Relaxed point defects in TiZr3 (Pm-3m)

Each is one defect in a periodic cell, named by the atoms that it adds and removes. Nearby atoms may have rearranged, and its site needn't be the most stable one. Unless it was free, the lattice is the bulk crystal's, which may come from another functional.

One interstitial O atom (OTi16Zr48), relaxed in r2SCAN with the lattice free:
65
Lattice="0 -8.9319 -8.8134 8.9319 0 8.8134 -17.8638 -17.8638 -17.6268" pbc="T T T"
Zr -15.682 -24.53 -22.055
Zr -13.404 -24.603 -19.901
Zr -15.624 -22.341 -19.846
Zr -11.184 -22.341 -19.846
Zr -13.404 -20.078 -19.79
Zr -11.184 -24.586 -17.672
Zr -11.127 -20.152 -17.636
Ti -13.404 -17.875 -17.56
Zr -8.911 -20.101 -15.439
O -13.404 -17.875 -15.439
Zr -11.134 -17.875 -15.439
Zr -8.911 -15.649 -15.439
Ti -13.404 -17.875 -13.318
Ti -8.922 -17.875 -13.251
Zr -11.127 -20.152 -13.242
Zr -6.693 -20.096 -13.206
Zr -6.693 -15.654 -13.206
Zr -11.127 -15.598 -13.242
Ti -8.938 -13.409 -13.229
Zr -11.201 -17.875 -11.088
Zr -8.938 -20.095 -11.032
Zr -6.676 -17.875 -10.977
Zr -2.269 -17.875 -10.977
Zr -8.938 -15.655 -11.032
Zr -4.473 -15.671 -10.977
Zr -6.693 -13.409 -11.032
Zr -2.253 -13.409 -11.032
Zr -6.693 -11.164 -8.858
Zr -2.252 -11.164 -8.858
Zr -6.75 -15.598 -8.822
Zr -2.195 -15.598 -8.822
Ti -8.938 -13.409 -8.836
Ti -4.473 -13.393 -8.813
Ti -8.922 -8.943 -8.813
Ti -0.023 -8.943 -8.813
Zr -4.473 -15.605 -6.625
Zr -6.699 -13.381 -6.625
Zr -2.247 -13.381 -6.625
Zr -4.473 -11.164 -6.626
Zr -0.034 -11.169 -6.626
Zr -6.693 -8.943 -6.626
Zr -2.252 -8.943 -6.626
Zr 2.189 -8.943 -6.626
Zr -4.473 -6.722 -6.626
Zr -0.034 -6.717 -6.626
Ti -4.473 -13.392 -4.438
Zr -2.252 -11.164 -4.393
Zr 2.182 -11.22 -4.429
Ti -4.473 -8.943 -4.412
Ti -0.023 -8.943 -4.438
Zr -2.252 -6.722 -4.393
Ti -0.007 -4.477 -4.416
Zr 4.459 -11.146 -2.274
Zr 2.256 -8.943 -2.274
Zr -0.007 -11.163 -2.219
Zr -0.007 -6.723 -2.219
Ti 4.459 -8.943 -0.025
Zr 2.239 -6.722 -0.045
Ti -0.007 -4.477 -0.022
Ti 4.459 -4.493 0
Zr 2.182 -2.288 -0.009
Zr 2.233 -4.505 2.188
Zr 6.685 -4.505 2.188
Zr 4.459 -2.281 2.188
Ti 4.459 -4.493 4.375
